Relaxed structures from a DFT study of O2 on Te's site in free-standing monolayer 2H-MoTe2

They can include metastable forms and reference structures, such as a clean host or a free molecule. Learned potentials proposed many of the starting structures, and made any amorphous part.

A slab (Mo36O2Te71, charge +2), relaxed in r2SCAN+rVV10:
109
Lattice="21.2375 0 0 -10.6187 18.3922 0 0 0 20" pbc="T T F"
Te -0.054 2.032 7.862
Te 14.131 2.047 8.24
Te 17.65 2.048 8.161
Te -1.797 5.111 8.17
Te 1.769 5.087 8.179
Te 15.896 5.12 8.224
Te -3.561 8.183 8.23
Te -0.013 8.171 8.223
Te 5.29 17.368 8.239
Te 8.845 17.359 8.216
Te 7.101 2.03 8.324
Te 10.606 2.053 8.307
Te 5.353 5.115 8.272
Te 8.852 5.11 8.314
Te 12.374 5.117 8.268
Te 3.541 8.13 8.303
Te 7.088 8.19 8.282
Te 10.616 8.185 8.285
Te 14.143 8.187 8.26
Te -1.784 11.241 8.265
Te 1.765 11.229 8.268
Te 5.31 11.234 8.288
Te -5.329 11.251 8.279
Te 8.849 11.252 8.284
Te 12.384 11.254 8.285
Te -7.096 14.332 8.291
Te -3.571 14.325 8.311
Te -0.017 14.306 8.288
Te 3.532 14.3 8.277
Te 7.089 14.313 8.282
Te 10.632 14.319 8.286
Te -1.797 17.375 8.325
Te 1.746 17.373 8.281
Te 3.564 2.136 8.43
Te -5.376 17.431 8.392
Te -8.849 17.455 8.401
Mo -1.689 2.969 9.869
Mo 1.398 3.01 9.927
Mo 14.16 0.017 10.05
Mo 17.715 0.03 9.993
Mo -0.121 0.215 9.966
Mo 15.931 3.065 10.01
Mo -0.002 6.08 9.978
Mo 17.695 6.114 10.001
Mo -1.783 9.167 10.037
Mo 10.612 0.005 10.099
Mo 5.43 3.149 10.143
Mo 8.848 3.069 10.123
Mo 12.405 3.079 10.072
Mo 3.536 6.025 10.07
Mo 10.63 6.143 10.088
Mo 14.152 6.137 10.051
Mo 7.078 6.163 10.094
Mo 1.739 9.168 10.052
Mo 5.315 9.183 10.082
Mo 8.85 9.21 10.086
Mo 12.39 9.206 10.075
Mo 15.922 9.185 10.056
Mo -0.008 12.245 10.067
Mo -7.092 12.284 10.087
Mo -3.551 12.251 10.075
Mo 3.531 12.251 10.073
Mo 7.084 12.274 10.082
Mo 10.612 12.276 10.083
Mo -5.353 15.331 10.123
Mo -1.781 15.323 10.101
Mo 1.766 15.327 10.076
Mo 5.311 15.343 10.06
Mo 12.38 15.326 10.11
Mo 8.869 15.372 10.07
Mo -3.554 18.385 10.152
Mo 3.559 0.076 10.298
O -0.175 2.06 10.862
O 2.295 1.772 11.211
Te -1.75 4.984 11.737
Te 14.198 2.055 11.849
Te 17.787 2.078 11.763
Te 1.694 4.962 11.798
Te 15.945 5.1 11.817
Te -3.537 8.13 11.833
Te -0.025 8.1 11.819
Te 3.503 8.126 11.837
Te 5.34 17.408 11.827
Te 8.858 17.486 11.835
Te 10.662 2.055 11.889
Te 8.865 5.144 11.892
Te 12.411 5.119 11.873
Te 5.327 5.193 11.923
Te 7.085 8.206 11.895
Te 10.627 8.191 11.881
Te 14.164 8.169 11.862
Te -5.317 11.221 11.865
Te -1.775 11.2 11.853
Te 1.758 11.209 11.86
Te 5.302 11.239 11.872
Te 12.381 11.243 11.879
Te 8.845 11.256 11.885
Te -7.111 14.296 11.922
Te -3.546 14.276 11.889
Te 0.007 14.283 11.875
Te 3.547 14.307 11.863
Te 7.086 14.342 11.862
Te 10.595 14.317 11.891
Te -1.744 17.346 11.914
Te -9.009 17.422 11.868
Te 1.793 17.374 11.869
Te 7.172 2.018 11.983
Te -5.283 17.293 11.983
Te 4.034 2.053 12.138

A slab (Mo36O2Te71, charge +2), relaxed in r2SCAN+rVV10:
109
Lattice="21.2375 0 0 -10.6187 18.3922 0 0 0 20" pbc="T T F"
Te -0.034 2.067 7.98
Te 17.681 2.047 8.279
Te -1.776 5.11 8.285
Te 1.78 5.084 8.311
Te 15.917 5.119 8.342
Te -3.544 8.176 8.347
Te 0.003 8.177 8.347
Te -5.325 17.394 8.339
Te 7.093 2.046 8.376
Te 14.152 2.045 8.356
Te 3.598 2.13 8.371
Te 10.622 2.055 8.376
Te 5.33 5.143 8.373
Te 8.851 5.114 8.397
Te 12.381 5.113 8.369
Te 3.544 8.166 8.382
Te 7.082 8.187 8.375
Te 10.615 8.178 8.394
Te 14.153 8.174 8.368
Te -5.312 11.236 8.373
Te -1.77 11.247 8.362
Te 1.77 11.244 8.368
Te 5.314 11.243 8.397
Te 8.845 11.235 8.392
Te 12.38 11.238 8.388
Te -7.068 14.297 8.358
Te -3.556 14.321 8.386
Te -0.002 14.314 8.374
Te 3.543 14.31 8.382
Te 7.079 14.309 8.371
Te 10.595 14.282 8.369
Te -8.884 17.301 8.397
Te -1.784 17.386 8.392
Te 1.761 17.376 8.365
Te 5.309 17.374 8.35
Te 8.892 17.377 8.366
Mo -1.688 3.004 9.991
Mo 17.729 0.026 10.114
Mo -0.064 0.246 10.143
Mo 1.603 3.06 10.108
Mo 15.954 3.071 10.124
Mo -3.517 6.108 10.121
Mo 0.009 6.088 10.107
Mo -1.777 9.188 10.148
Mo 7.035 0.004 10.184
Mo 10.625 0.016 10.175
Mo 14.16 0.004 10.154
O 1.776 1.049 10.239
Mo 5.369 3.122 10.177
Mo 8.852 3.054 10.183
Mo 12.402 3.074 10.169
Mo 3.511 6.095 10.161
Mo 10.629 6.132 10.185
Mo 14.157 6.128 10.161
Mo 7.08 6.164 10.184
Mo 1.766 9.192 10.16
Mo 5.317 9.186 10.184
Mo 8.835 9.196 10.191
Mo 12.398 9.196 10.182
Mo 15.929 9.183 10.162
Mo -7.08 12.267 10.173
Mo -3.543 12.257 10.167
Mo -0.001 12.263 10.166
Mo 3.53 12.263 10.177
Mo 7.093 12.285 10.188
Mo 10.607 12.273 10.186
Mo 12.384 15.224 10.173
Mo -1.774 15.332 10.173
Mo 1.771 15.341 10.17
Mo 5.329 15.347 10.168
Mo 8.843 15.323 10.18
Mo -5.342 15.376 10.173
Mo -7.035 18.384 10.183
O -0.136 2.131 10.951
Te 14.2 2.053 11.945
Te 17.802 2.078 11.885
Te -1.729 4.997 11.876
Te 15.955 5.1 11.932
Te -3.524 8.137 11.942
Te -0.01 8.131 11.928
Te -8.914 17.3 11.933
Te 5.339 17.411 11.941
Te 8.872 17.46 11.939
Te 7.083 2.046 11.991
Te 3.569 2.144 11.963
Te 10.637 2.051 11.976
Te 1.704 5.043 11.954
Te 5.303 5.143 11.982
Te 8.85 5.111 11.974
Te 12.404 5.108 11.977
Te 3.519 8.151 11.958
Te 7.072 8.183 12.002
Te 10.623 8.175 11.981
Te 14.173 8.162 11.972
Te -5.305 11.227 11.963
Te -1.769 11.225 11.958
Te 1.759 11.23 11.968
Te 5.305 11.245 11.972
Te 8.843 11.242 11.989
Te 12.391 11.241 11.975
Te -7.066 14.292 11.986
Te -3.554 14.313 11.955
Te 0 14.308 11.966
Te 3.546 14.32 11.963
Te 7.072 14.33 11.99
Te 10.593 14.307 12.001
Te -5.324 17.385 12.02
Te -1.776 17.381 11.963
Te 1.779 17.383 11.968

A slab (Mo36O2Te71), relaxed in r2SCAN+rVV10:
109
Lattice="21.2375 0 0 -10.6187 18.3922 0 0 0 20" pbc="T T F"
Te -0.007 1.968 7.977
Te 3.515 2.062 8.337
Te 17.711 2.062 8.338
Te -8.861 17.359 8.33
Te 8.848 17.358 8.329
Te 7.064 2.043 8.416
Te 10.612 2.04 8.426
Te 14.16 2.043 8.415
Te -1.877 5.112 8.359
Te 1.865 5.114 8.359
Te 5.337 5.104 8.397
Te 8.853 5.102 8.421
Te 12.372 5.102 8.421
Te 15.888 5.104 8.398
Te -3.553 8.178 8.412
Te -0.006 8.155 8.362
Te 3.541 8.179 8.411
Te 7.077 8.171 8.43
Te 10.613 8.169 8.429
Te 14.148 8.171 8.429
Te -5.32 11.238 8.416
Te -1.775 11.225 8.423
Te 1.763 11.225 8.424
Te 5.309 11.239 8.416
Te 8.843 11.234 8.419
Te 12.383 11.234 8.419
Te -7.086 14.3 8.396
Te -3.546 14.298 8.414
Te -0.006 14.299 8.414
Te 3.533 14.299 8.414
Te 7.074 14.3 8.396
Te 10.613 14.293 8.385
Te -5.317 17.368 8.383
Te -1.777 17.367 8.415
Te 1.763 17.367 8.415
Te 5.304 17.369 8.384
Mo -0.008 0.132 10.033
Mo 3.502 0.03 10.136
Mo 17.724 0.029 10.136
Mo -1.648 2.927 10.106
Mo 1.635 2.928 10.103
Mo 5.26 3.061 10.187
Mo 8.834 3.063 10.217
Mo 12.39 3.063 10.217
Mo 15.963 3.06 10.187
O -0.006 4.08 10.161
Mo -0.007 6.15 10.174
Mo 3.589 6.129 10.191
Mo 7.086 6.115 10.215
Mo 10.612 6.124 10.224
Mo 14.139 6.116 10.215
Mo 17.637 6.127 10.192
Mo -5.313 9.2 10.215
Mo -1.748 9.158 10.203
Mo 1.737 9.156 10.203
Mo 5.3 9.2 10.214
Mo 8.846 9.197 10.221
Mo 12.38 9.196 10.221
Mo -3.554 12.253 10.211
Mo -0.006 12.257 10.21
Mo 3.542 12.254 10.21
Mo 7.078 12.269 10.208
Mo 10.613 12.269 10.204
Mo 14.148 12.27 10.209
Mo -5.33 15.334 10.192
Mo -1.776 15.323 10.208
Mo 1.764 15.323 10.208
Mo 5.318 15.333 10.192
Mo 8.856 15.343 10.167
Mo 12.369 15.342 10.167
Mo -3.564 18.387 10.198
Mo -0.007 18.386 10.213
Mo 3.549 18.387 10.197
O -0.009 1.897 10.982
Te -8.933 17.462 11.906
Te 8.919 17.462 11.908
Te 3.413 2.041 11.958
Te 7.031 2.037 11.989
Te 10.612 2.036 12.007
Te 14.192 2.036 11.99
Te 17.81 2.04 11.959
Te -1.841 5.062 11.998
Te 1.829 5.064 11.997
Te 5.31 5.086 12.001
Te 8.843 5.098 12.02
Te 12.381 5.097 12.019
Te 15.914 5.086 12
Te -0.006 8.124 12.023
Te -3.538 8.156 11.997
Te 3.527 8.156 11.998
Te 7.07 8.168 12.007
Te 10.613 8.173 12.017
Te 14.155 8.168 12.008
Te -5.322 11.245 12.009
Te -1.775 11.217 11.993
Te 1.763 11.217 11.992
Te 5.311 11.245 12.008
Te 8.846 11.251 12.006
Te 12.379 11.251 12.006
Te -7.11 14.337 11.985
Te -3.561 14.31 11.993
Te -0.006 14.301 12.004
Te 3.549 14.311 11.994
Te 7.098 14.337 11.985
Te 10.613 14.335 11.977
Te -5.37 17.393 11.968
Te -1.792 17.37 11.999
Te 1.779 17.37 11.999
Te 5.357 17.393 11.967

A slab (Mo36O2Te71, charge +1, net moment 1 μB), relaxed in r2SCAN+rVV10:
109
Lattice="21.2375 0 0 -10.6187 18.3922 0 0 0 20" pbc="T T F"
Te 0.001 1.995 7.984
Te 3.522 2.067 8.343
Te 17.718 2.066 8.333
Te 0.001 8.159 8.339
Te -8.847 17.357 8.301
Te 8.854 17.358 8.303
Te 7.076 2.046 8.393
Te 10.621 2.047 8.407
Te 14.167 2.047 8.395
Te -1.863 5.114 8.375
Te 1.864 5.112 8.378
Te 5.349 5.107 8.386
Te 8.862 5.107 8.401
Te 12.38 5.107 8.398
Te 15.893 5.108 8.385
Te -3.546 8.185 8.384
Te 3.55 8.185 8.382
Te 7.089 8.172 8.405
Te 10.621 8.171 8.406
Te 14.154 8.172 8.407
Te -5.316 11.24 8.388
Te -1.769 11.225 8.399
Te 1.772 11.224 8.398
Te 5.32 11.24 8.388
Te 8.854 11.233 8.389
Te 12.389 11.233 8.388
Te -7.077 14.299 8.369
Te -3.537 14.299 8.382
Te 0.002 14.302 8.386
Te 3.541 14.3 8.383
Te 7.083 14.299 8.367
Te 10.621 14.292 8.359
Te -5.308 17.37 8.363
Te -1.769 17.371 8.391
Te 1.772 17.371 8.389
Te 5.312 17.37 8.361
Mo 0.005 0.111 10.01
Mo 3.505 0.025 10.121
Mo 17.736 0.028 10.119
Mo -1.647 2.911 10.114
Mo 1.636 2.905 10.12
Mo -8.859 15.348 10.139
Mo 8.863 15.348 10.139
Mo 7.063 0.001 10.178
Mo 5.284 3.06 10.18
Mo 8.839 3.068 10.198
Mo 12.4 3.071 10.198
Mo 15.967 3.061 10.176
O -0.001 4.082 10.212
Mo 7.094 6.12 10.198
Mo 10.622 6.126 10.204
Mo 14.146 6.118 10.197
Mo 0.001 6.174 10.171
Mo 3.613 6.155 10.183
Mo 17.63 6.152 10.182
Mo -5.304 9.203 10.191
Mo -1.743 9.155 10.183
Mo 1.747 9.154 10.181
Mo 5.309 9.201 10.19
Mo 8.853 9.201 10.197
Mo 12.388 9.201 10.197
Mo -3.549 12.257 10.183
Mo 0.002 12.258 10.182
Mo 3.553 12.256 10.182
Mo 7.092 12.27 10.18
Mo 10.622 12.266 10.177
Mo 14.15 12.269 10.181
Mo -5.319 15.331 10.165
Mo -1.772 15.323 10.181
Mo 1.775 15.324 10.181
Mo 5.326 15.33 10.164
Mo 0.003 18.389 10.19
Mo 3.558 18.39 10.176
O 0.002 1.894 10.956
Te 1.852 5.083 11.949
Te 10.621 14.334 11.949
Te -5.357 17.383 11.947
Te 5.362 17.384 11.944
Te -8.925 17.453 11.892
Te 8.929 17.455 11.888
Te 3.443 2.023 11.954
Te 7.053 2.033 11.981
Te 10.621 2.038 11.986
Te 14.192 2.034 11.975
Te 17.799 2.023 11.956
Te -1.849 5.082 11.953
Te 5.328 5.087 11.995
Te 8.855 5.102 12.003
Te 12.388 5.102 12.005
Te 15.914 5.086 11.993
Te 0.002 8.149 12.016
Te -3.538 8.18 11.988
Te 3.543 8.182 11.988
Te 7.081 8.176 11.987
Te 10.621 8.179 11.995
Te 14.161 8.175 11.986
Te -1.769 11.226 11.967
Te 1.773 11.225 11.966
Te -5.318 11.251 11.983
Te 5.323 11.251 11.981
Te 8.856 11.255 11.983
Te 12.386 11.254 11.984
Te -7.102 14.336 11.958
Te -3.552 14.31 11.971
Te 0.003 14.303 11.977
Te 3.557 14.31 11.969
Te 7.107 14.336 11.959
Te -1.781 17.368 11.975
Te 1.786 17.368 11.977

A slab (Mo36O2Te71, charge -1, net moment 1 μB), relaxed in r2SCAN+rVV10:
109
Lattice="21.2375 0 0 -10.6187 18.3922 0 0 0 20" pbc="T T F"
Te -0.065 1.933 7.96
Te 17.674 2.047 8.335
Te -1.891 5.112 8.348
Te 8.82 17.337 8.336
Te -8.872 17.373 8.343
Te 7.103 2.039 8.403
Te 10.627 2.035 8.434
Te 14.154 2.036 8.425
Te 3.538 2.091 8.396
Te 1.91 5.107 8.411
Te 5.367 5.121 8.409
Te 8.864 5.101 8.446
Te 12.376 5.101 8.433
Te 15.885 5.102 8.409
Te 0.004 8.145 8.374
Te -3.549 8.181 8.423
Te 3.557 8.202 8.403
Te 10.615 8.174 8.444
Te 14.15 8.174 8.442
Te -5.318 11.243 8.426
Te -1.771 11.224 8.432
Te 1.766 11.22 8.442
Te 5.31 11.249 8.427
Te 8.843 11.241 8.436
Te 12.384 11.24 8.433
Te -7.085 14.311 8.412
Te -3.542 14.298 8.423
Te -0.004 14.295 8.422
Te 3.528 14.296 8.425
Te 7.065 14.296 8.407
Te 10.608 14.297 8.396
Te -5.309 17.374 8.385
Te -1.772 17.366 8.433
Te 1.762 17.36 8.424
Te 5.288 17.358 8.391
Te 7.08 8.185 8.452
Mo -0.06 0.118 10.043
Mo 3.516 0.005 10.14
Mo 17.699 0.019 10.144
Mo 1.503 2.847 10.081
Mo 19.527 2.922 10.102
Mo 7.059 0.005 10.206
Mo 8.858 3.039 10.229
Mo 5.378 3.087 10.2
Mo 12.396 3.059 10.229
Mo 15.952 3.053 10.197
O -0.07 4.063 10.151
Mo -0.018 6.137 10.173
Mo 7.103 6.132 10.234
Mo 10.627 6.129 10.238
Mo 14.142 6.116 10.225
Mo 17.637 6.126 10.197
Mo 3.669 6.209 10.214
Mo 1.751 9.148 10.215
Mo -5.31 9.204 10.223
Mo -1.742 9.16 10.21
Mo 5.294 9.227 10.231
Mo 8.853 9.207 10.236
Mo 12.383 9.201 10.233
Mo -7.085 12.274 10.218
Mo -3.55 12.253 10.219
Mo -0.007 12.258 10.221
Mo 3.545 12.259 10.224
Mo 7.074 12.277 10.223
Mo 10.614 12.277 10.216
Mo -5.318 15.342 10.2
Mo -1.772 15.314 10.218
Mo 1.762 15.32 10.22
Mo 5.31 15.33 10.204
Mo 8.842 15.332 10.18
Mo 12.359 15.349 10.175
Mo 0.007 18.385 10.224
Mo 3.544 18.38 10.209
O -0.113 1.857 11.019
Te 3.421 2.075 11.892
Te 1.86 5.043 11.942
Te 8.892 17.447 11.922
Te -8.944 17.477 11.904
Te 7.071 2.029 12.023
Te 10.628 2.029 12.024
Te 14.189 2.031 12.002
Te 17.785 2.029 11.971
Te -1.853 5.055 12.004
Te 5.343 5.097 12.026
Te 8.859 5.093 12.024
Te 12.389 5.097 12.031
Te 15.916 5.085 12.007
Te 0.001 8.104 12.023
Te -3.534 8.156 12.001
Te 3.539 8.185 12.04
Te 7.074 8.184 12.019
Te 10.618 8.178 12.03
Te 14.16 8.171 12.016
Te -5.319 11.248 12.017
Te -1.772 11.214 12.003
Te 1.762 11.213 11.998
Te 5.311 11.259 12.028
Te 8.849 11.26 12.018
Te 12.383 11.258 12.015
Te -7.109 14.349 11.987
Te -3.559 14.31 12.002
Te -0.006 14.297 12.017
Te 3.543 14.31 12.008
Te 7.09 14.337 12.002
Te 10.611 14.342 11.989
Te -5.366 17.4 11.979
Te -1.789 17.368 12
Te 1.778 17.363 12.013
Te 5.345 17.386 11.98

A slab (Mo36O2Te71, charge -1, net moment 1 μB), relaxed in r2SCAN+rVV10:
109
Lattice="21.2375 0 0 -10.6187 18.3922 0 0 0 20" pbc="T T F"
Te -0.001 1.973 7.971
Te 7.074 2.044 8.431
Te 10.619 2.041 8.435
Te 14.165 2.043 8.433
Te 3.534 2.063 8.354
Te 17.703 2.062 8.355
Te -1.868 5.115 8.364
Te 1.867 5.114 8.364
Te 5.343 5.111 8.402
Te 8.859 5.104 8.435
Te 12.38 5.104 8.436
Te 15.895 5.111 8.404
Te -3.545 8.178 8.424
Te -0.001 8.167 8.365
Te 3.544 8.178 8.423
Te 7.082 8.176 8.439
Te 10.619 8.175 8.438
Te 14.156 8.176 8.44
Te -5.311 11.241 8.422
Te -1.769 11.231 8.429
Te 1.768 11.231 8.429
Te 5.31 11.241 8.421
Te 8.846 11.241 8.431
Te 12.391 11.241 8.431
Te -7.077 14.305 8.409
Te -3.537 14.301 8.425
Te 0 14.302 8.419
Te 3.536 14.301 8.425
Te 7.076 14.305 8.409
Te 10.618 14.299 8.39
Te -8.851 17.372 8.364
Te -5.299 17.368 8.386
Te -1.766 17.368 8.425
Te 1.766 17.368 8.426
Te 5.299 17.368 8.387
Te 8.851 17.373 8.366
Mo 0.001 0.146 10.065
Mo -1.653 2.937 10.107
Mo 1.651 2.935 10.107
Mo 3.553 0.034 10.15
Mo 17.684 0.034 10.152
Mo 5.277 3.078 10.197
Mo 8.848 3.063 10.227
Mo 12.39 3.063 10.228
Mo 15.961 3.078 10.199
O -0.001 4.095 10.151
Mo 3.599 6.128 10.201
Mo 7.089 6.121 10.224
Mo 10.619 6.131 10.234
Mo 14.149 6.121 10.225
Mo 17.64 6.128 10.203
Mo 0 6.17 10.178
Mo -5.305 9.208 10.223
Mo -1.74 9.168 10.209
Mo 1.739 9.168 10.208
Mo 5.304 9.207 10.222
Mo 8.852 9.2 10.229
Mo 12.385 9.2 10.229
Mo -7.074 12.271 10.217
Mo -3.547 12.255 10.218
Mo -0.001 12.263 10.216
Mo 3.546 12.254 10.217
Mo 7.073 12.27 10.217
Mo 10.618 12.276 10.212
Mo -5.317 15.341 10.202
Mo -1.764 15.323 10.217
Mo 1.763 15.322 10.217
Mo 5.316 15.34 10.202
Mo 8.862 15.326 10.18
Mo 12.374 15.326 10.179
Mo -3.552 18.377 10.208
Mo 0 18.389 10.223
Mo 3.552 18.376 10.209
O -0.001 1.915 10.966
Te -8.914 17.461 11.911
Te 8.914 17.461 11.912
Te 3.431 2.048 11.961
Te 7.041 2.037 11.993
Te 10.619 2.037 12.02
Te 14.196 2.037 11.995
Te 17.807 2.047 11.962
Te -1.825 5.066 12
Te 1.826 5.066 11.999
Te 5.317 5.094 12.015
Te 8.849 5.101 12.025
Te 12.388 5.101 12.026
Te 15.921 5.094 12.017
Te 0 8.134 12.029
Te -3.529 8.158 12.002
Te 3.529 8.158 12.001
Te 7.074 8.174 12.014
Te 10.619 8.179 12.026
Te 14.163 8.175 12.015
Te -5.312 11.248 12.018
Te -1.768 11.223 12
Te 1.767 11.222 12
Te 5.311 11.247 12.018
Te 8.849 11.257 12.01
Te 12.387 11.257 12.01
Te -7.099 14.339 11.992
Te -3.551 14.311 11.999
Te -0.001 14.301 12.015
Te 3.55 14.31 12
Te 7.098 14.338 11.993
Te 10.619 14.336 11.992
Te -5.349 17.39 11.987
Te -1.781 17.369 12.008
Te 1.781 17.368 12.009
Te 5.349 17.389 11.989

A slab (Mo36O2Te71, charge -1, net moment 3 μB), relaxed in r2SCAN+rVV10:
109
Lattice="21.2375 0 0 -10.6187 18.3922 0 0 0 20" pbc="T T F"
Te -0.136 2.055 7.921
Te 17.576 2.036 8.154
Te -1.814 5.12 8.212
Te 15.877 5.126 8.243
Te -0.011 8.189 8.249
Te 5.263 17.349 8.228
Te 8.816 17.351 8.205
Te 10.599 2.035 8.306
Te 14.1 2.039 8.257
Te 1.771 5.095 8.338
Te 12.349 5.116 8.298
Te -3.564 8.186 8.272
Te 3.546 8.166 8.311
Te 7.068 8.16 8.346
Te 10.596 8.18 8.318
Te 14.127 8.194 8.294
Te -1.774 11.237 8.279
Te 1.773 11.227 8.299
Te 5.316 11.235 8.302
Te 8.85 11.25 8.316
Te -5.329 11.254 8.294
Te 12.378 11.269 8.32
Te -3.528 14.288 8.309
Te 0.002 14.292 8.282
Te 3.534 14.289 8.282
Te 7.087 14.306 8.291
Te 10.641 14.345 8.294
Te -7.078 14.353 8.333
Te -5.23 17.339 8.265
Te 1.75 17.352 8.278
Te 7.072 2.017 8.357
Te 5.305 5.062 8.377
Te 8.82 5.085 8.368
Te -1.769 17.365 8.354
Te -8.833 17.496 8.402
Te 3.423 2.097 8.701
Mo 19.414 2.956 9.888
Mo 17.656 0.009 9.987
Mo 21.027 0.217 9.973
Mo 15.888 3.068 10.02
Mo 17.662 6.11 10.03
Mo -0.053 6.162 10.031
Mo 10.654 -0.001 10.105
Mo 1.179 3.032 10.117
Mo 8.869 3.008 10.147
Mo 12.374 3.063 10.085
Mo 10.612 6.139 10.117
Mo 14.137 6.134 10.071
Mo 3.571 6.173 10.142
Mo -1.774 9.191 10.061
Mo 1.748 9.177 10.085
Mo 5.293 9.217 10.117
Mo 8.845 9.212 10.119
Mo 12.369 9.21 10.102
Mo 15.912 9.203 10.078
Mo -3.539 12.234 10.088
Mo -7.076 12.287 10.104
Mo -0.003 12.256 10.08
Mo 3.546 12.259 10.088
Mo 7.075 12.275 10.097
Mo 10.605 12.307 10.103
Mo -5.261 15.331 10.12
Mo -1.744 15.286 10.104
Mo 1.769 15.313 10.079
Mo 5.302 15.34 10.061
Mo -8.872 15.364 10.111
Mo 8.859 15.367 10.068
Mo 3.529 18.382 10.051
Mo 5.471 3.074 10.246
Mo 7.058 6.13 10.156
Mo -6.835 18.209 10.202
Mo -3.547 18.359 10.162
O -0.386 2.006 10.927
O 1.989 2.216 11.676
Te 14.17 2.037 11.846
Te 17.701 2.044 11.782
Te -1.785 4.981 11.761
Te 1.699 5.135 11.82
Te 15.918 5.094 11.838
Te -3.545 8.138 11.842
Te 5.319 17.393 11.833
Te -8.975 17.55 11.805
Te 8.818 17.47 11.836
Te 10.668 2.024 11.918
Te 8.855 5.098 11.914
Te 12.393 5.107 11.885
Te -0.037 8.151 11.867
Te 3.516 8.21 11.919
Te 7.07 8.2 11.916
Te 10.614 8.187 11.908
Te 14.151 8.174 11.874
Te -5.315 11.232 11.886
Te -1.766 11.211 11.872
Te 1.763 11.228 11.869
Te 5.308 11.264 11.901
Te 8.846 11.271 11.899
Te 12.379 11.268 11.888
Te -7.093 14.343 11.894
Te -3.507 14.251 11.896
Te 0.025 14.279 11.892
Te 3.551 14.31 11.869
Te 7.085 14.349 11.861
Te 10.607 14.365 11.899
Te -1.715 17.332 11.897
Te 1.803 17.353 11.878
Te 7.191 1.987 12.026
Te 5.297 5.142 11.983
Te 3.876 1.833 12.079
Te -5.182 17.232 12.059

A slab (Mo36O2Te71, charge -1, net moment 1 μB), relaxed in HSE06:
109
Lattice="21.0747 0 0 -10.5374 18.2512 0 0 0 20" pbc="T T F"
Te -0.001 1.962 7.983
Te 3.508 2.043 8.353
Te 7.02 2.026 8.433
Te 10.538 2.024 8.433
Te 14.056 2.026 8.434
Te 17.566 2.043 8.355
Te -1.853 5.076 8.371
Te 1.853 5.076 8.37
Te 5.305 5.072 8.399
Te 8.793 5.064 8.433
Te 12.283 5.064 8.434
Te 15.77 5.072 8.4
Te -3.519 8.117 8.422
Te 0 8.106 8.361
Te 3.519 8.117 8.421
Te 7.028 8.112 8.44
Te 10.538 8.11 8.436
Te 14.047 8.112 8.441
Te -1.755 11.143 8.431
Te 1.755 11.143 8.43
Te -5.27 11.154 8.419
Te 5.27 11.154 8.418
Te 8.779 11.152 8.431
Te 12.296 11.152 8.431
Te -7.021 14.192 8.406
Te -3.508 14.189 8.426
Te 0 14.189 8.418
Te 3.509 14.189 8.426
Te 7.022 14.192 8.406
Te 10.537 14.186 8.386
Te -8.78 17.24 8.371
Te -5.252 17.231 8.383
Te -1.749 17.231 8.423
Te 1.75 17.231 8.423
Te 5.253 17.231 8.384
Te 8.781 17.241 8.373
Mo 3.544 0.033 10.147
Mo 17.53 0.033 10.148
Mo 0.003 0.131 10.074
Mo -1.652 2.924 10.106
Mo 1.652 2.923 10.105
O 0.001 4.068 10.142
Mo 8.782 3.039 10.218
Mo 12.293 3.039 10.219
Mo 5.235 3.057 10.188
Mo 15.84 3.058 10.19
Mo 0.001 6.128 10.169
Mo 3.576 6.084 10.192
Mo 7.036 6.07 10.215
Mo 10.538 6.084 10.226
Mo 14.04 6.07 10.217
Mo 17.499 6.084 10.193
Mo -5.263 9.139 10.215
Mo -1.724 9.094 10.201
Mo 1.725 9.095 10.201
Mo 5.264 9.138 10.214
Mo 8.786 9.127 10.221
Mo 12.289 9.127 10.221
Mo -7.016 12.173 10.208
Mo -3.52 12.157 10.21
Mo 0 12.168 10.21
Mo 3.521 12.156 10.21
Mo 7.016 12.174 10.208
Mo 10.538 12.182 10.203
Mo -5.276 15.221 10.193
Mo -1.748 15.203 10.209
Mo 1.748 15.203 10.21
Mo 5.277 15.221 10.194
Mo 8.794 15.197 10.171
Mo 12.281 15.197 10.171
Mo -3.52 18.23 10.199
Mo 0 18.246 10.215
Mo 3.52 18.23 10.2
O 0.001 1.902 10.941
Te -8.834 17.315 11.9
Te 8.836 17.316 11.899
Te 3.417 2.028 11.951
Te 6.988 2.02 11.975
Te 10.537 2.019 12.005
Te 14.087 2.02 11.975
Te 17.658 2.029 11.952
Te -1.813 5.031 11.979
Te 1.815 5.031 11.978
Te 5.278 5.055 12
Te 8.782 5.06 12.01
Te 12.292 5.061 12.011
Te 15.797 5.056 12.002
Te -3.503 8.097 11.987
Te 0.001 8.073 12.017
Te 3.504 8.096 11.986
Te 7.02 8.109 11.997
Te 10.537 8.115 12.012
Te 14.055 8.11 11.998
Te -1.754 11.134 11.984
Te 1.754 11.134 11.984
Te -5.271 11.16 12.005
Te 5.272 11.159 12.005
Te 8.782 11.169 11.993
Te 12.293 11.17 11.993
Te -7.043 14.224 11.978
Te -3.523 14.199 11.983
Te 0 14.189 12.002
Te 3.523 14.198 11.983
Te 7.044 14.224 11.978
Te 10.538 14.223 11.977
Te -1.764 17.233 11.994
Te 1.764 17.232 11.995
Te -5.299 17.251 11.977
Te 5.299 17.251 11.978
